Relaxed structures from a DFT study of an adatom of O on free-standing monolayer 1T-SnS2

They can include metastable forms and reference structures, such as a clean host or a free molecule. Learned potentials proposed many of the starting structures, and made any amorphous part.

A slab (OS72Sn36, charge +2), relaxed in r2SCAN+rVV10:
109
Lattice="21.931 0 0 -10.9655 18.9928 0 0 0 19" pbc="T T F"
S 12.833 13.695 7.641
S 11.021 16.971 7.63
S 1.924 1.154 7.7
S 7.267 10.467 7.747
S 10.946 10.509 7.7
S 14.653 10.52 7.732
S 9.046 13.672 7.685
S -7.282 16.912 7.73
S 5.504 1.075 7.79
S 9.132 1.056 7.818
S 12.766 1.058 7.84
S 7.298 4.226 7.817
S 10.953 4.216 7.802
S 14.624 4.217 7.835
S 9.12 7.362 7.781
S 12.794 7.364 7.767
S 16.479 7.359 7.825
S -3.614 10.537 7.83
S -5.439 13.713 7.754
S -3.634 16.888 7.804
S 16.431 1.069 7.918
S -0.023 4.206 7.92
S 18.296 4.187 7.918
S 3.651 4.255 7.861
S -1.81 7.373 7.899
S 1.827 7.396 7.926
S 5.456 7.388 7.868
S 0.029 10.557 7.918
S -1.784 13.711 7.859
S 0.015 16.873 7.873
S 20.024 0.945 8.042
S 3.663 10.591 7.953
S 1.871 13.721 7.961
S 3.674 16.858 7.976
S 5.522 13.819 8.057
S 7.238 16.943 8.065
Sn 9.312 15.775 8.883
Sn 0.193 0.147 9.07
Sn 11.038 12.59 9.11
Sn -9.06 15.78 9.128
Sn 3.709 0.009 9.223
Sn 9.15 9.45 9.224
Sn 12.823 9.468 9.195
Sn 7.285 12.467 9.164
Sn -7.27 12.633 9.169
Sn -5.448 15.812 9.23
Sn 7.312 0.002 9.278
Sn 10.924 0.008 9.315
Sn 1.854 3.229 9.337
Sn 5.493 3.174 9.294
Sn 9.128 3.169 9.284
Sn 12.763 3.193 9.295
Sn 7.307 6.319 9.294
Sn 10.962 6.327 9.253
Sn 14.619 6.337 9.274
Sn -5.465 9.485 9.26
Sn -3.637 12.653 9.281
Sn -1.828 15.825 9.313
Sn 14.517 0.047 9.354
Sn -1.84 3.188 9.434
Sn 16.408 3.206 9.365
Sn -3.655 6.337 9.35
Sn -0.005 6.345 9.389
Sn 3.657 6.338 9.369
Sn -1.823 9.498 9.355
Sn 1.819 9.5 9.407
Sn 5.456 9.455 9.358
Sn -0.001 12.662 9.387
Sn 1.797 15.841 9.407
Sn 18.091 0.072 9.524
Sn 3.638 12.667 9.475
Sn 5.421 15.907 9.585
S 11.028 14.675 10.513
S 12.804 11.591 10.626
S 9.145 11.67 10.632
S -7.316 14.76 10.646
S -9.261 17.895 10.618
S 3.644 2.069 10.74
S 9.14 5.29 10.743
S 12.771 5.314 10.742
S 10.972 8.477 10.692
S 14.612 8.454 10.713
S -5.504 11.612 10.705
S -3.677 14.769 10.745
S -5.528 17.917 10.718
S 0.034 2.032 10.771
S 7.296 2.106 10.753
S 10.938 2.131 10.763
S 14.557 2.168 10.803
S 1.832 5.271 10.846
S 5.495 5.265 10.791
S 16.423 5.307 10.801
S -3.675 8.453 10.793
S 7.343 8.456 10.751
S -1.851 11.612 10.812
S 5.568 11.625 10.829
S -0.03 14.78 10.84
S -1.874 17.941 10.774
S 1.749 17.972 10.831
S 18.243 2.16 10.904
S -1.83 5.288 10.864
S -0.011 8.444 10.857
S 3.667 8.441 10.859
S 1.817 11.599 10.896
S 5.273 18.068 10.935
S 3.622 14.77 10.957
O 8.32 18.129 11.073
S 8.753 16.645 11.207
S 7.204 15.247 11.37

A slab (OS72Sn36), relaxed in r2SCAN+rVV10:
109
Lattice="21.931 0 0 -10.9655 18.9928 0 0 0 19" pbc="T T F"
S 5.505 1.065 7.846
S 9.151 1.066 7.818
S 12.802 1.065 7.83
S 3.674 4.235 7.846
S 7.331 4.233 7.83
S 10.989 4.232 7.841
S 1.818 7.375 7.834
S 5.498 7.392 7.819
S 9.159 7.401 7.842
S -0.02 10.535 7.823
S 3.644 10.536 7.804
S 7.323 10.554 7.831
S -1.852 13.708 7.823
S 1.804 13.703 7.798
S 5.465 13.696 7.814
S -3.669 16.88 7.834
S -0.019 16.88 7.803
S 3.628 16.877 7.814
S 1.862 1.075 7.931
S 16.47 1.056 7.906
S -0.015 4.201 7.919
S 14.654 4.215 7.887
S -1.836 7.365 7.875
S 12.81 7.396 7.867
S 16.459 7.374 7.883
S -3.669 10.544 7.856
S 10.976 10.582 7.886
S 14.615 10.567 7.883
S -5.504 13.721 7.875
S 9.148 13.735 7.904
S 12.775 13.765 7.949
S -7.334 16.88 7.919
S 7.268 16.859 7.899
S 18.308 4.18 7.951
S 20.163 0.973 8.14
S 10.924 16.975 8.138
Sn 7.342 0.005 9.295
Sn 5.517 3.186 9.311
Sn 9.158 3.175 9.297
Sn 12.803 3.168 9.319
Sn 0.008 6.332 9.337
Sn 7.329 6.344 9.298
Sn 10.978 6.338 9.317
Sn 14.628 6.331 9.343
Sn 3.675 6.356 9.296
Sn -5.483 9.496 9.337
Sn -1.833 9.492 9.315
Sn 1.821 9.491 9.282
Sn 5.479 9.496 9.28
Sn 9.145 9.504 9.32
Sn 12.797 9.503 9.343
Sn 3.632 12.644 9.265
Sn 7.277 12.638 9.308
Sn -3.662 12.66 9.315
Sn -0.014 12.654 9.275
Sn -5.478 15.834 9.337
Sn -1.835 15.824 9.281
Sn 1.801 15.816 9.264
Sn 5.43 15.797 9.293
Sn -0.002 18.99 9.279
Sn 3.618 18.976 9.308
Sn 3.733 0.015 9.36
Sn 1.88 3.225 9.36
Sn 16.457 3.162 9.4
Sn -3.649 6.324 9.366
Sn -7.313 12.671 9.365
Sn 10.967 12.672 9.397
Sn 9.068 15.766 9.412
Sn 7.222 18.963 9.414
Sn 0.182 0.105 9.548
Sn -1.806 3.161 9.476
Sn -9.132 15.849 9.474
S 1.814 11.6 10.74
S 3.605 14.744 10.74
S -0.013 14.764 10.739
S 7.346 2.121 10.763
S 10.971 2.105 10.761
S 14.6 2.09 10.801
S 3.727 2.152 10.804
S 1.879 5.337 10.799
S 5.509 5.301 10.764
S 9.149 5.282 10.768
S 12.793 5.275 10.792
S 16.444 5.286 10.835
S 7.309 8.449 10.762
S 10.965 8.442 10.793
S 14.624 8.443 10.806
S -3.651 8.451 10.804
S 0.008 8.453 10.777
S 3.662 8.456 10.753
S -5.473 11.606 10.804
S -1.825 11.608 10.767
S 5.449 11.579 10.751
S 9.11 11.6 10.801
S 12.799 11.599 10.834
S 7.194 14.683 10.812
S -3.641 14.773 10.777
S -1.811 17.936 10.752
S 1.787 17.922 10.751
S 5.348 17.881 10.813
S -5.403 17.951 10.799
S 18.26 2.101 10.902
S 0.128 2.256 10.918
S -1.813 5.311 10.857
S -7.273 14.767 10.856
S 10.949 14.763 10.899
S -8.948 17.976 10.917
S 8.673 17.668 11.107
O 10.04 18.454 11.202

A slab (OS72Sn36, charge +1, net moment 1 μB), relaxed in r2SCAN+rVV10:
109
Lattice="21.931 0 0 -10.9655 18.9928 0 0 0 19" pbc="T T F"
S 9.145 1.06 7.837
S 12.781 1.066 7.817
S 16.425 1.074 7.805
S 7.326 4.23 7.84
S 10.977 4.231 7.84
S 5.493 7.391 7.837
S 9.153 7.392 7.843
S 3.647 10.54 7.835
S 7.315 10.534 7.822
S 1.809 13.706 7.831
S 5.47 13.694 7.808
S 9.144 13.677 7.806
S -0.016 16.88 7.836
S 3.628 16.881 7.805
S 7.278 16.861 7.799
S 1.869 1.077 7.901
S 5.506 1.062 7.856
S -0.011 4.198 7.907
S 3.674 4.237 7.852
S 14.638 4.224 7.859
S 18.307 4.185 7.914
S -1.831 7.372 7.882
S 1.822 7.38 7.856
S 12.805 7.395 7.864
S 16.457 7.379 7.882
S -3.664 10.549 7.878
S -0.014 10.543 7.858
S 10.977 10.565 7.868
S 14.616 10.567 7.889
S -5.5 13.723 7.894
S -1.845 13.711 7.862
S 12.777 13.762 7.927
S -7.336 16.882 7.917
S -3.666 16.879 7.864
S 20.172 0.962 8.064
S 10.917 16.986 8.069
Sn 9.075 15.721 9.226
Sn 7.197 18.987 9.235
Sn 7.339 0.004 9.32
Sn 10.959 0 9.299
Sn 14.572 0 9.266
Sn 1.88 3.225 9.349
Sn 5.514 3.184 9.319
Sn 9.152 3.173 9.308
Sn 12.792 3.174 9.305
Sn 16.443 3.176 9.342
Sn 0.006 6.337 9.343
Sn 7.325 6.339 9.309
Sn 10.974 6.335 9.318
Sn 14.623 6.335 9.335
Sn 3.673 6.353 9.314
Sn -5.481 9.498 9.349
Sn -1.832 9.495 9.34
Sn 1.82 9.493 9.316
Sn 5.479 9.49 9.302
Sn 9.145 9.49 9.313
Sn 12.798 9.496 9.342
Sn 3.63 12.645 9.291
Sn 7.285 12.618 9.271
Sn -3.659 12.659 9.346
Sn -0.014 12.654 9.318
Sn -1.835 15.823 9.321
Sn 1.8 15.815 9.29
Sn 5.429 15.797 9.253
Sn 3.732 0.016 9.355
Sn -1.813 3.173 9.434
Sn -3.651 6.333 9.358
Sn -7.307 12.665 9.371
Sn 10.973 12.65 9.354
Sn -9.126 15.837 9.444
Sn -5.476 15.829 9.356
Sn 0.187 0.111 9.486
S 3.643 14.765 10.748
S 7.265 14.76 10.746
S 5.443 17.903 10.745
S 18.261 2.038 10.814
S 3.701 2.139 10.802
S 7.337 2.12 10.78
S 10.98 2.108 10.769
S 14.621 2.083 10.764
S -1.824 5.292 10.845
S 1.861 5.319 10.805
S 5.503 5.295 10.779
S 9.15 5.282 10.777
S 12.799 5.27 10.787
S 16.45 5.264 10.815
S -3.655 8.441 10.815
S 0.004 8.445 10.801
S 10.964 8.446 10.792
S 14.621 8.439 10.81
S 3.665 8.458 10.78
S 7.314 8.453 10.773
S -5.481 11.604 10.823
S -1.826 11.606 10.803
S 1.825 11.606 10.778
S 5.477 11.613 10.761
S 9.112 11.62 10.772
S 12.783 11.612 10.827
S -3.649 14.773 10.809
S 0 14.77 10.78
S 10.887 14.8 10.82
S -5.429 17.947 10.814
S -1.806 17.939 10.783
S 1.831 17.931 10.757
S 0.088 2.217 10.888
S -7.298 14.768 10.858
S -9.005 17.965 10.892
S 8.641 17.671 11.157
O 9.997 18.427 11.201

A slab (OS72Sn36, charge +1, net moment 1 μB), relaxed in r2SCAN+rVV10:
109
Lattice="21.931 0 0 -10.9655 18.9928 0 0 0 19" pbc="T T F"
S 9.146 1.057 7.843
S 12.773 1.064 7.829
S 16.382 1.094 7.777
S 3.675 4.235 7.838
S 7.327 4.229 7.836
S 10.975 4.232 7.845
S 1.821 7.382 7.849
S 5.494 7.394 7.835
S 9.153 7.396 7.849
S 3.648 10.546 7.846
S 7.317 10.545 7.842
S 5.474 13.699 7.838
S 3.637 16.878 7.836
S 7.293 16.864 7.847
S 1.865 1.066 7.894
S 5.506 1.056 7.852
S -0.014 4.198 7.887
S 14.628 4.231 7.862
S 18.298 4.185 7.906
S -1.833 7.373 7.879
S 12.802 7.397 7.871
S 16.455 7.378 7.885
S -3.662 10.548 7.884
S -0.011 10.545 7.866
S 10.976 10.57 7.884
S 14.618 10.565 7.896
S -5.496 13.719 7.901
S -1.839 13.711 7.874
S 1.815 13.709 7.854
S 9.145 13.705 7.864
S 12.779 13.759 7.945
S -7.334 16.876 7.927
S -3.661 16.876 7.871
S -0.009 16.878 7.855
S 20.164 0.947 8.055
S 10.924 16.971 8.1
Sn 18.112 0.03 9.174
Sn 7.337 0.003 9.322
Sn 10.954 0 9.315
Sn 14.558 0 9.281
Sn 1.878 3.22 9.329
Sn 5.513 3.182 9.309
Sn 9.149 3.174 9.31
Sn 12.786 3.177 9.313
Sn 16.435 3.189 9.34
Sn 0.006 6.334 9.333
Sn 7.322 6.339 9.307
Sn 10.971 6.337 9.324
Sn 14.62 6.339 9.342
Sn 3.672 6.351 9.304
Sn -1.83 9.493 9.344
Sn 1.822 9.491 9.32
Sn 5.479 9.49 9.309
Sn 9.143 9.492 9.326
Sn 3.634 12.645 9.315
Sn 7.288 12.622 9.309
Sn -0.011 12.653 9.334
Sn 9.09 15.737 9.325
Sn -1.832 15.822 9.334
Sn 1.802 15.814 9.317
Sn 5.437 15.793 9.293
Sn 3.733 0.013 9.355
Sn -1.812 3.169 9.411
Sn -3.65 6.332 9.355
Sn -5.479 9.496 9.354
Sn 12.798 9.496 9.351
Sn 10.975 12.648 9.38
Sn -7.304 12.662 9.381
Sn -3.656 12.658 9.354
Sn -5.47 15.827 9.363
Sn 0.192 0.097 9.488
Sn -9.117 15.83 9.466
S 5.474 17.934 10.746
S 18.262 2.02 10.79
S 3.698 2.14 10.791
S 7.332 2.121 10.779
S 10.976 2.111 10.778
S 14.622 2.088 10.768
S -1.825 5.281 10.833
S 1.858 5.31 10.791
S 5.498 5.29 10.771
S 9.145 5.28 10.779
S 12.797 5.271 10.794
S 16.453 5.263 10.818
S -3.652 8.436 10.818
S 0.004 8.437 10.8
S 3.662 8.448 10.78
S 7.311 8.446 10.779
S 10.964 8.442 10.801
S 14.625 8.436 10.817
S -5.476 11.6 10.83
S -1.825 11.601 10.812
S 1.824 11.601 10.792
S 5.471 11.599 10.78
S 9.117 11.61 10.799
S 12.794 11.602 10.84
S 7.241 14.737 10.796
S -3.645 14.772 10.818
S -0.003 14.769 10.798
S 3.639 14.769 10.779
S -5.428 17.949 10.817
S -1.81 17.94 10.794
S 1.83 17.935 10.78
S 0.087 2.215 10.867
S -7.283 14.764 10.871
S 10.928 14.771 10.869
S -9.003 17.967 10.904
S 8.722 17.546 11.223
O 9.953 18.489 11.208

A slab (OS72Sn36, charge +1, net moment 1 μB), relaxed in r2SCAN+rVV10:
109
Lattice="21.931 0 0 -10.9655 18.9928 0 0 0 19" pbc="T T F"
S 1.925 1.109 7.222
S 5.514 1.061 7.34
S -0.001 4.222 7.344
S 3.676 4.243 7.34
S -7.302 16.879 7.343
S 20.07 1.026 7.376
S 9.147 1.059 7.375
S 12.786 1.057 7.388
S 16.402 1.08 7.364
S 7.323 4.229 7.368
S 10.965 4.224 7.382
S 14.608 4.231 7.375
S 18.268 4.215 7.367
S -1.827 7.388 7.362
S 1.835 7.393 7.367
S 5.492 7.393 7.378
S 9.14 7.386 7.385
S 12.79 7.386 7.379
S 16.446 7.387 7.37
S 7.31 10.545 7.393
S 10.969 10.535 7.38
S 14.62 10.55 7.374
S -3.652 10.554 7.369
S 0.008 10.557 7.376
S 3.666 10.561 7.393
S -5.48 13.715 7.367
S -1.819 13.72 7.377
S 1.842 13.724 7.398
S 5.497 13.735 7.421
S 9.138 13.655 7.351
S 12.789 13.706 7.367
S -3.645 16.884 7.369
S 0.012 16.884 7.39
S 3.678 16.885 7.419
S 10.942 16.863 7.352
S 7.357 16.915 7.491
Sn 0.152 0.08 8.582
Sn 3.705 0.001 8.785
Sn 7.324 0.001 8.833
Sn 18.141 0.097 8.849
Sn -1.826 3.186 8.822
Sn 1.853 3.205 8.785
Sn 5.498 3.174 8.816
Sn 9.14 3.169 8.847
Sn 16.421 3.21 8.846
Sn -3.653 6.344 8.831
Sn 0.003 6.345 8.823
Sn 3.664 6.341 8.833
Sn 7.314 6.331 8.849
Sn 14.616 6.344 8.843
Sn -5.476 9.499 8.837
Sn -1.824 9.502 8.835
Sn 1.828 9.501 8.844
Sn 12.802 9.486 8.848
Sn 10.99 12.618 8.846
Sn -7.296 12.655 8.837
Sn -3.647 12.661 8.838
Sn 9.162 15.672 8.805
Sn -9.114 15.815 8.813
Sn -5.466 15.821 8.827
Sn -1.822 15.825 8.846
Sn 10.954 0.002 8.854
Sn 14.574 0.005 8.871
Sn 12.781 3.175 8.853
Sn 10.965 6.331 8.854
Sn 5.48 9.487 8.859
Sn 9.14 9.482 8.858
Sn 7.294 12.624 8.873
Sn 0.001 12.662 8.851
Sn 3.651 12.659 8.872
Sn 1.823 15.824 8.869
Sn 5.473 15.822 8.917
S 0.012 2.044 10.213
S 3.64 2.101 10.249
S -9.188 17.975 10.21
S 7.3 2.108 10.299
S 10.961 2.112 10.319
S 14.62 2.122 10.317
S 18.27 2.153 10.316
S -1.816 5.272 10.292
S 1.823 5.263 10.286
S 5.476 5.267 10.3
S 9.136 5.274 10.317
S 12.797 5.281 10.317
S 16.451 5.295 10.31
S -3.648 8.442 10.302
S 0 8.437 10.302
S 3.648 8.433 10.315
S 7.31 8.437 10.323
S 10.972 8.442 10.321
S 14.63 8.446 10.312
S -5.476 11.61 10.306
S -1.827 11.605 10.309
S 1.823 11.602 10.324
S 5.477 11.595 10.34
S 9.149 11.606 10.319
S 12.809 11.604 10.315
S -7.309 14.784 10.294
S -3.656 14.773 10.305
S -0.004 14.77 10.324
S 7.331 14.752 10.343
S 10.988 14.763 10.301
S -5.496 17.94 10.289
S -1.838 17.936 10.315
S 1.808 17.939 10.336
S 9.046 17.898 10.295
S 3.649 14.768 10.354
S 5.449 17.959 10.355
O 9.144 17.945 11.778

A slab (OS72Sn36), relaxed in HSE06:
109
Lattice="21.9573 0 0 -10.9787 19.0156 0 0 0 19" pbc="T T F"
S 9.162 1.066 7.836
S 12.815 1.064 7.849
S 7.339 4.237 7.848
S 1.821 7.386 7.849
S 5.503 7.401 7.838
S -0.02 10.548 7.841
S 3.647 10.549 7.826
S 7.328 10.565 7.85
S -1.852 13.723 7.838
S 1.805 13.719 7.821
S 5.468 13.71 7.834
S -3.671 16.899 7.844
S -0.018 16.899 7.823
S 3.629 16.895 7.834
S 1.861 1.075 7.937
S 5.511 1.066 7.857
S 16.485 1.054 7.917
S -0.015 4.208 7.925
S 3.678 4.241 7.859
S 10.999 4.234 7.859
S 14.666 4.218 7.898
S -1.838 7.375 7.884
S 9.167 7.407 7.86
S 12.821 7.401 7.879
S 16.475 7.381 7.891
S -3.674 10.555 7.865
S 10.985 10.591 7.896
S 14.631 10.576 7.889
S -5.511 13.735 7.88
S 9.154 13.749 7.915
S -7.342 16.899 7.921
S 7.274 16.877 7.914
S 18.327 4.186 7.955
S 12.788 13.778 7.951
S 20.184 0.972 8.147
S 10.933 16.994 8.145
Sn 3.735 0.013 9.349
Sn 7.349 0.003 9.293
Sn 5.522 3.188 9.31
Sn 9.167 3.177 9.3
Sn 12.816 3.171 9.321
Sn 0.006 6.339 9.331
Sn 10.989 6.344 9.318
Sn 14.643 6.338 9.338
Sn 3.677 6.362 9.297
Sn 7.336 6.35 9.302
Sn -1.837 9.502 9.312
Sn 1.822 9.502 9.286
Sn 5.484 9.506 9.287
Sn 9.154 9.513 9.321
Sn 12.81 9.512 9.336
Sn 16.466 9.506 9.329
Sn -3.668 12.674 9.309
Sn -0.016 12.668 9.279
Sn 3.635 12.658 9.272
Sn 7.285 12.652 9.31
Sn -1.839 15.842 9.281
Sn 1.801 15.833 9.271
Sn 5.435 15.815 9.296
Sn -5.486 15.851 9.325
Sn -0.004 19.011 9.284
Sn 3.621 18.998 9.311
Sn 1.88 3.228 9.352
Sn 16.475 3.165 9.392
Sn -3.655 6.331 9.357
Sn -7.323 12.684 9.352
Sn 10.979 12.684 9.388
Sn 9.078 15.783 9.409
Sn 7.23 18.986 9.41
Sn 0.18 0.104 9.542
Sn -1.81 3.165 9.464
Sn -9.143 15.866 9.46
S 7.351 2.121 10.748
S 10.983 2.107 10.749
S 5.513 5.305 10.75
S 3.664 8.464 10.742
S 1.814 11.612 10.731
S 5.455 11.593 10.742
S -0.016 14.781 10.729
S 3.61 14.761 10.731
S 1.788 17.943 10.741
S -1.817 17.956 10.738
S 14.618 2.093 10.784
S 3.728 2.151 10.781
S -1.818 5.315 10.832
S 1.877 5.341 10.779
S 9.159 5.288 10.756
S 12.809 5.282 10.776
S 16.463 5.292 10.812
S -3.658 8.459 10.781
S 0.004 8.46 10.76
S 7.317 8.458 10.75
S 10.979 8.452 10.775
S 14.64 8.453 10.783
S -5.483 11.619 10.779
S -1.832 11.62 10.75
S 9.123 11.613 10.783
S 12.815 11.612 10.808
S 7.205 14.701 10.797
S -7.284 14.783 10.826
S -3.65 14.789 10.755
S 5.356 17.904 10.798
S -5.414 17.969 10.775
S 18.279 2.106 10.875
S 0.125 2.259 10.893
S 10.964 14.776 10.872
S -8.959 17.993 10.89
S 8.687 17.691 11.085
O 10.045 18.475 11.179

A slab (OS72Sn36, charge -1, net moment 1 μB), relaxed in r2SCAN+rVV10:
109
Lattice="21.931 0 0 -10.9655 18.9928 0 0 0 19" pbc="T T F"
S 5.506 1.054 7.831
S 9.155 1.065 7.801
S 12.809 1.057 7.822
S 3.667 4.241 7.83
S 7.345 4.24 7.81
S 10.987 4.242 7.832
S 1.819 7.365 7.819
S 5.501 7.394 7.8
S 9.167 7.393 7.831
S -0.03 10.54 7.809
S 3.654 10.542 7.786
S 7.32 10.563 7.82
S -1.852 13.697 7.809
S 1.805 13.703 7.784
S 5.47 13.689 7.807
S -3.678 16.886 7.82
S -0.008 16.886 7.787
S 3.625 16.885 7.808
S 1.861 1.073 7.93
S 16.473 1.057 7.91
S -0.004 4.204 7.914
S 14.668 4.223 7.89
S -1.837 7.364 7.873
S 12.816 7.399 7.871
S 16.461 7.364 7.89
S -3.663 10.548 7.853
S 10.991 10.592 7.888
S 14.608 10.575 7.889
S -5.507 13.72 7.873
S 9.152 13.736 7.909
S -7.327 16.887 7.915
S 7.28 16.865 7.903
S 18.301 4.187 7.955
S 12.776 13.757 7.955
S 20.164 0.963 8.145
S 10.915 16.981 8.145
Sn 7.345 0.006 9.28
Sn 5.522 3.188 9.294
Sn 9.162 3.176 9.282
Sn 12.805 3.169 9.317
Sn 0.01 6.332 9.331
Sn 7.332 6.345 9.281
Sn 10.981 6.339 9.314
Sn 3.678 6.356 9.279
Sn -5.482 9.497 9.345
Sn -1.832 9.492 9.31
Sn 1.823 9.491 9.266
Sn 5.481 9.496 9.265
Sn 9.148 9.504 9.316
Sn 3.633 12.644 9.252
Sn 7.279 12.637 9.306
Sn -3.661 12.661 9.31
Sn -0.013 12.654 9.261
Sn -5.477 15.835 9.332
Sn -1.834 15.825 9.268
Sn 1.802 15.816 9.253
Sn 5.432 15.797 9.29
Sn 0 18.991 9.266
Sn 3.619 18.977 9.308
Sn 3.737 0.018 9.355
Sn 1.884 3.226 9.354
Sn 16.458 3.163 9.406
Sn -3.647 6.325 9.372
Sn 14.63 6.332 9.352
Sn 12.799 9.504 9.351
Sn -7.312 12.673 9.372
Sn 10.968 12.672 9.405
Sn 9.07 15.766 9.421
Sn 7.225 18.965 9.422
Sn -1.804 3.161 9.481
Sn -9.131 15.851 9.482
Sn 0.185 0.107 9.556
S 7.358 2.115 10.749
S 5.512 5.314 10.748
S 3.672 8.45 10.738
S 1.814 11.608 10.727
S 5.447 11.576 10.742
S 3.596 14.736 10.733
S -0.005 14.757 10.728
S -1.81 17.947 10.739
S 1.785 17.921 10.743
S 10.961 2.098 10.753
S 14.607 2.082 10.806
S 3.725 2.151 10.796
S 1.886 5.339 10.79
S 9.149 5.282 10.757
S 12.791 5.285 10.797
S 16.447 5.286 10.845
S -3.637 8.447 10.81
S 0.004 8.45 10.77
S 7.299 8.442 10.752
S 10.972 8.434 10.796
S 14.616 8.438 10.818
S -5.469 11.619 10.809
S -1.821 11.61 10.76
S 9.107 11.607 10.804
S 12.8 11.6 10.844
S 7.198 14.676 10.814
S -3.646 14.77 10.77
S 5.347 17.886 10.816
S -5.398 17.956 10.791
S 18.251 2.095 10.912
S 0.143 2.253 10.923
S -1.808 5.324 10.861
S -7.26 14.765 10.861
S 10.939 14.756 10.911
S -8.943 17.991 10.924
S 8.676 17.669 11.116
O 10.045 18.454 11.216

A slab (OS72Sn36, charge -2), relaxed in r2SCAN+rVV10:
109
Lattice="21.931 0 0 -10.9655 18.9928 0 0 0 19" pbc="T T F"
S 1.86 1.075 7.324
S 5.489 1.072 7.342
S 9.139 1.055 7.337
S 12.789 1.072 7.342
S 16.418 1.075 7.324
S 20.104 1.071 7.341
S -0.009 4.255 7.339
S 3.675 4.258 7.337
S 7.296 4.256 7.334
S 10.983 4.256 7.335
S 14.603 4.258 7.338
S 18.287 4.255 7.339
S -1.827 7.386 7.332
S 1.828 7.404 7.335
S 5.485 7.382 7.331
S 9.139 7.401 7.333
S 12.793 7.382 7.332
S 16.45 7.404 7.336
S -3.67 10.586 7.329
S 0.017 10.587 7.328
S 3.639 10.585 7.33
S 7.325 10.58 7.33
S 10.953 10.58 7.331
S 14.639 10.585 7.33
S -5.48 13.718 7.332
S -1.827 13.735 7.333
S 1.827 13.719 7.332
S 5.481 13.731 7.338
S 9.139 13.681 7.316
S 12.797 13.731 7.338
S -7.316 16.92 7.338
S -3.639 16.919 7.335
S -0.014 16.919 7.336
S 3.663 16.92 7.338
S 7.297 16.909 7.341
S 10.981 16.909 7.341
Sn 3.677 0.016 8.817
Sn 7.317 0.02 8.809
Sn 10.961 0.02 8.81
Sn 14.601 0.016 8.818
Sn 0.074 0.061 8.773
Sn 18.204 0.061 8.773
Sn -1.826 3.184 8.81
Sn 1.837 3.207 8.819
Sn 5.488 3.188 8.81
Sn 9.139 3.187 8.808
Sn 12.79 3.188 8.811
Sn 16.442 3.207 8.82
Sn -3.653 6.355 8.805
Sn 0 6.355 8.805
Sn 3.659 6.356 8.805
Sn 7.312 6.35 8.804
Sn 10.966 6.35 8.805
Sn 14.619 6.356 8.806
Sn -5.48 9.517 8.801
Sn -1.826 9.518 8.801
Sn 1.827 9.517 8.801
Sn 5.48 9.511 8.801
Sn 9.139 9.511 8.802
Sn 12.798 9.511 8.802
Sn -7.305 12.679 8.803
Sn -3.652 12.681 8.801
Sn -0.001 12.681 8.801
Sn 3.652 12.679 8.802
Sn 7.297 12.664 8.81
Sn 10.981 12.664 8.81
Sn -9.134 15.846 8.809
Sn -5.477 15.844 8.806
Sn -1.826 15.846 8.805
Sn 1.824 15.844 8.806
Sn 5.481 15.846 8.809
Sn 9.139 15.762 8.763
S 9.139 17.965 10.192
S -0.001 2.133 10.283
S 3.673 2.118 10.28
S 7.298 2.115 10.281
S 10.979 2.115 10.281
S 14.605 2.117 10.281
S 18.279 2.133 10.283
S -1.826 5.301 10.273
S 1.833 5.33 10.282
S 5.485 5.302 10.275
S 9.139 5.32 10.276
S 12.793 5.302 10.276
S 16.446 5.33 10.282
S -3.669 8.45 10.274
S 0.016 8.45 10.274
S 3.639 8.449 10.275
S 7.327 8.445 10.274
S 10.951 8.445 10.274
S 14.639 8.449 10.276
S -5.479 11.628 10.271
S -1.826 11.648 10.272
S 1.826 11.628 10.27
S 5.474 11.637 10.277
S 9.139 11.624 10.269
S 12.804 11.637 10.278
S -7.319 14.774 10.276
S -3.637 14.774 10.276
S -0.015 14.774 10.276
S 3.667 14.774 10.276
S 7.292 14.76 10.275
S 10.985 14.76 10.275
S -9.115 17.959 10.281
S -5.469 17.973 10.282
S -1.827 17.96 10.278
S 1.816 17.973 10.283
S 5.462 17.959 10.281
O 9.139 17.957 11.684
